Relaxed structures: TiNBr on In2Se3-oct

In the stack, the two sheets are strained by up to about 3% to share a cell.

The stack (Br26In24N26Se36Ti26), relaxed in r2SCAN+rVV10:
138
Lattice="12.1652 0 0 -0.0452 13.9752 0 0 0 29.7081" pbc="T T F"
Se 2.017 3.492 7.003
Se 6.073 3.492 7.002
Se 10.129 3.492 7.002
Se -0.021 6.986 7.003
Se 4.034 6.985 7.003
Se 8.088 6.986 7.003
Se 1.994 10.479 7.003
Se 6.05 10.479 7.003
Se 10.106 10.479 7.002
Se -0.044 13.973 7.002
Se 4.012 13.973 7.003
Se 8.066 13.973 7.002
In 4.046 2.332 8.236
In 8.102 2.332 8.236
In 12.156 2.332 8.238
In 2.008 5.826 8.236
In 6.062 5.825 8.238
In 10.117 5.826 8.236
In 4.023 9.32 8.236
In 8.079 9.32 8.236
In 12.133 9.319 8.238
In 1.985 12.814 8.236
In 6.04 12.813 8.238
In 10.094 12.814 8.236
Se 4.047 2.329 10.75
Se 8.104 2.329 10.749
Se 10.096 12.81 10.75
Se -0.007 2.33 10.751
Se 2.009 5.822 10.751
Se 6.064 5.824 10.751
Se 10.118 5.822 10.75
Se -0.03 9.317 10.752
Se 4.024 9.316 10.751
Se 8.081 9.315 10.75
Se 1.987 12.81 10.75
Se 6.042 12.811 10.75
In 2.023 1.164 12.431
In 6.079 1.164 12.426
In 10.136 1.165 12.429
In -0.014 4.658 12.43
In 4.041 4.658 12.432
In 8.097 4.658 12.43
In 2.001 8.151 12.434
In 6.057 8.15 12.43
In 10.113 8.151 12.433
In -0.037 11.645 12.43
In 4.017 11.644 12.431
In 8.073 11.644 12.43
Se 8.108 0.005 13.728
Se 12.164 0.003 13.741
Se 2.018 3.491 13.743
Se 6.075 3.491 13.733
Se 10.13 3.498 13.738
Se -0.022 6.989 13.75
Se 4.033 6.986 13.746
Se 8.089 6.99 13.744
Se 1.99 10.482 13.746
Se 6.043 10.483 13.74
Se 10.1 10.487 13.744
Se 4.006 13.972 13.734
Br 4.523 0.714 17.232
Br 0.772 1.783 17.219
Br 9.186 2.853 17.228
Br 5.44 3.936 17.235
Br 1.697 5.012 17.223
Br 10.116 6.08 17.219
Br 6.367 7.158 17.222
Br 2.622 8.234 17.221
Br 11.045 9.303 17.224
Br 7.301 10.382 17.227
Br 3.552 11.459 17.22
Br 11.967 12.527 17.223
Br 8.222 13.604 17.238
Ti 0.31 0.17 19.203
Ti 8.728 1.246 19.207
Ti 4.982 2.319 19.207
Ti 1.236 3.395 19.203
Ti 9.654 4.47 19.204
Ti 5.907 5.544 19.206
Ti 2.16 6.619 19.204
Ti 10.579 7.696 19.204
Ti 6.833 8.77 19.204
Ti 3.085 9.844 19.203
Ti 11.505 10.921 19.204
Ti 7.759 11.995 19.207
Ti 4.011 13.07 19.205
N 10.602 0.707 19.625
N 6.855 1.783 19.625
N 3.108 2.858 19.625
N 11.527 3.932 19.625
N 7.781 5.007 19.625
N 4.034 6.083 19.626
N 0.287 7.157 19.626
N 8.706 8.232 19.625
N 4.959 9.308 19.625
N 1.213 10.383 19.626
N 9.632 11.457 19.626
N 5.885 12.533 19.625
N 2.138 13.608 19.624
N 4.519 0.707 20.312
N 0.773 1.782 20.311
N 9.192 2.858 20.312
N 5.445 3.933 20.313
N 1.698 5.007 20.311
N 10.117 6.082 20.311
N 6.37 7.158 20.312
N 2.624 8.233 20.311
N 11.042 9.307 20.312
N 7.295 10.381 20.312
N 3.549 11.457 20.311
N 11.968 12.533 20.311
N 8.221 13.608 20.314
Ti 6.393 0.17 20.729
Ti 2.646 1.246 20.73
Ti 11.064 2.32 20.729
Ti 7.318 3.395 20.729
Ti 3.571 4.471 20.729
Ti 11.99 5.545 20.729
Ti 8.243 6.62 20.729
Ti 4.497 7.695 20.729
Ti 0.75 8.77 20.729
Ti 9.168 9.844 20.729
Ti 5.423 10.92 20.729
Ti 1.676 11.995 20.729
Ti 10.093 13.07 20.729
Br 10.602 0.707 22.712
Br 6.855 1.782 22.712
Br 3.109 2.858 22.712
Br 11.526 3.932 22.712
Br 7.781 5.007 22.711
Br 4.034 6.083 22.712
Br 0.287 7.157 22.712
Br 8.706 8.232 22.712
Br 4.959 9.308 22.712
Br 1.212 10.383 22.712
Br 9.632 11.457 22.712
Br 5.885 12.533 22.712
Br 2.138 13.608 22.712
